Relaxed crystal structures

ThCr2Si2 (I4/mmm), relaxed in r2SCAN:
{"group": "I4/mmm", "cell": {"a": 4.141, "c": 10.472}, "sites": [["Th", "2a", 0, 0, 0], ["Cr", "4d", 0, 0.5, 0.25], ["Si", "4e", 0, 0, 0.3845]]}
